Relaxed structures: InAs/In0.25Al0.75As0.1875Sb0.8125 on InAs(001)

Each layer is strained to the substrate's lattice, and an alloy is one quasirandom cell.

A superlattice of the two layers (Al17As28In31Sb20), relaxed in r2SCAN:
96
Lattice="8.6069 0 0 0 8.6069 0 0 0 36.9411" pbc="T T T"
In 0.036 4.336 0.755
In 4.272 4.354 0.84
In 0.001 8.579 0.785
In 4.31 8.559 0.825
As 6.479 4.327 2.285
As 2.144 8.589 2.324
As 6.47 8.588 2.324
As 2.131 4.326 2.35
In 2.148 2.146 3.832
In 6.464 2.164 3.809
In 6.468 6.446 3.853
In 2.142 6.464 3.875
As 4.312 2.155 5.338
As 8.603 2.153 5.35
As 4.31 6.453 5.365
As 8.603 6.454 5.385
In 4.307 0.007 6.87
In 8.604 0.008 6.879
In 0 4.294 6.884
In 4.305 4.297 6.876
As 2.152 0.001 8.391
As 6.455 0.001 8.392
As 2.153 4.3 8.398
As 6.454 4.3 8.399
In 2.148 2.148 9.914
In 6.457 2.146 9.91
In 2.147 6.456 9.914
In 6.458 6.458 9.91
As 4.305 2.139 11.418
As 8.602 2.149 11.433
As 4.305 6.461 11.425
As 8.602 6.453 11.444
In 4.315 4.295 12.916
In 4.299 0.001 12.951
In 8.604 0.003 12.96
In 8.589 4.294 12.961
As 2.171 4.287 14.424
As 2.152 0.008 14.476
As 6.447 0.009 14.477
As 6.428 4.285 14.48
In 2.169 6.427 15.939
In 6.421 2.14 16.025
In 2.174 2.172 15.983
In 6.426 6.456 15.974
As 0.009 6.364 17.432
As 0.013 2.228 17.49
As 4.28 6.462 17.533
As 4.275 2.13 17.596
Al 4.301 4.319 18.834
Al 8.601 4.318 18.803
In 0.086 8.577 18.894
Al 4.202 8.575 18.892
Sb 2.138 4.384 20.346
Sb 6.463 4.37 20.377
As 2.248 8.519 20.404
Sb 6.366 8.542 20.406
In 2.159 2.077 21.918
Al 2.172 6.546 21.889
Al 6.455 6.467 21.992
In 6.467 2.146 22.06
Sb 0.034 6.498 23.497
Sb 4.287 6.483 23.505
Sb 4.262 2.115 23.716
Sb 0.057 2.113 23.75
Al 0.002 4.382 25.116
Al 4.305 4.354 25.073
Al 0.102 8.522 25.234
Al 4.214 8.542 25.194
Sb 2.182 4.431 26.602
As 2.18 8.469 26.612
Sb 6.424 4.345 26.674
Sb 6.439 8.571 26.678
In 2.174 2.068 28.079
Al 6.426 2.143 28.19
Al 2.267 6.551 28.173
Al 6.323 6.473 28.282
Sb 0.028 6.421 29.604
Sb 8.557 2.193 29.739
As 4.258 6.507 29.691
Sb 4.346 2.119 29.82
Al 4.282 4.461 31.125
Al 0.015 4.359 31.228
Al 4.222 8.463 31.261
In 0.074 8.554 31.371
Sb 2.181 4.412 32.735
Sb 6.426 4.444 32.709
As 2.284 8.49 32.807
Sb 6.336 8.495 32.856
In 2.219 2.075 34.29
Al 2.187 6.547 34.324
In 6.41 2.205 34.374
Al 6.444 6.429 34.458
Sb 0.045 6.475 35.898
Sb 0.033 2.14 36.005
Sb 4.277 6.448 35.955
Sb 4.286 2.16 36.121
